Relaxed surfaces of TiMoB (Cmcm)

Miller indices refer to the conventional cell with roughly a = 3.2 Å, b = 14.8 Å, c = 3.1 Å. A slab's termination, or an adsorbate's site, needn't be the most stable one. Unless it was free, the lattice is the bulk crystal's, which may come from another functional.

A (010) slab with O added as an adsorbate (B16Mo16OTi16), relaxed in r2SCAN with the first 24 atoms held:
49
Lattice="0 6.4035 0 -6.1652 -3.2017 0 0 0 27.7744" pbc="T T F"
Mo -3.853 -1.601 6.235
Mo -3.853 1.601 6.235
Mo -0.771 1.601 6.235
Mo -0.771 4.803 6.235
Mo -5.395 0 7.566
Mo -2.312 0 7.566
Mo -5.395 3.202 7.566
Mo -2.312 3.202 7.566
Ti -3.853 -1.601 9.253
Ti -3.853 1.601 9.253
Ti -0.771 1.601 9.253
Ti -0.771 4.803 9.253
B -5.395 0 10.047
B -2.312 0 10.047
B -5.395 3.202 10.047
B -2.312 3.202 10.047
B -3.853 0 10.989
B -0.771 0 10.989
B -3.853 3.202 10.989
B -0.771 3.202 10.989
Ti -5.395 -1.601 11.788
Ti -5.395 1.601 11.788
Ti -2.312 1.601 11.788
Ti -2.312 4.803 11.788
Mo -3.853 0.003 13.484
Mo -0.771 0 13.48
Mo -3.853 3.199 13.484
Mo -0.771 3.202 13.48
Mo -5.394 -1.601 14.945
Mo -5.4 1.601 14.942
Mo -2.307 1.601 14.942
Mo -2.312 4.803 14.945
Ti -3.853 0.026 16.646
Ti -3.853 3.176 16.646
Ti -0.771 0 16.653
Ti -0.771 3.202 16.653
B -5.409 -1.601 17.412
B -2.298 4.803 17.412
B -5.401 1.601 17.484
B -2.306 1.601 17.484
B -3.853 -1.601 18.254
B -3.853 1.601 18.435
B -0.771 1.601 18.402
B -0.771 4.803 18.402
Ti -5.362 -0.048 19.086
Ti -2.344 -0.048 19.086
Ti -5.362 3.25 19.086
Ti -2.344 3.25 19.086
O -3.853 -1.601 19.757

A (010) slab with O added as an adsorbate (B16Mo16OTi16), relaxed in r2SCAN with the first 24 atoms held:
49
Lattice="0 6.4035 0 -6.1652 -3.2017 0 0 0 27.7744" pbc="T T F"
Mo -3.853 -1.601 6.235
Mo -3.853 1.601 6.235
Mo -0.771 1.601 6.235
Mo -0.771 4.803 6.235
Mo -5.395 0 7.566
Mo -2.312 0 7.566
Mo -5.395 3.202 7.566
Mo -2.312 3.202 7.566
Ti -3.853 -1.601 9.253
Ti -3.853 1.601 9.253
Ti -0.771 1.601 9.253
Ti -0.771 4.803 9.253
B -5.395 0 10.047
B -2.312 0 10.047
B -5.395 3.202 10.047
B -2.312 3.202 10.047
B -3.853 0 10.989
B -0.771 0 10.989
B -3.853 3.202 10.989
B -0.771 3.202 10.989
Ti -5.395 -1.601 11.788
Ti -5.395 1.601 11.788
Ti -2.312 1.601 11.788
Ti -2.312 4.803 11.788
Mo -3.853 0 13.481
Mo -0.771 0 13.481
Mo -3.854 3.202 13.481
Mo -0.771 3.202 13.48
Mo -5.388 -1.603 14.939
Mo -5.388 1.603 14.939
Mo -2.319 1.599 14.939
Mo -2.319 4.804 14.939
Ti -0.771 0 16.646
Ti -0.771 3.202 16.606
Ti -3.847 0 16.668
Ti -3.86 3.201 16.668
B -5.386 -1.6 17.463
B -5.386 1.6 17.463
B -2.321 1.601 17.463
B -2.321 4.802 17.463
B -0.771 1.652 18.297
B -0.771 4.751 18.297
B -3.854 -1.601 18.431
B -3.854 1.601 18.431
Ti -5.419 0 19.074
Ti -2.288 3.201 19.074
Ti -2.131 0 19.236
Ti -5.576 3.201 19.235
O -0.77 -0.001 20.539
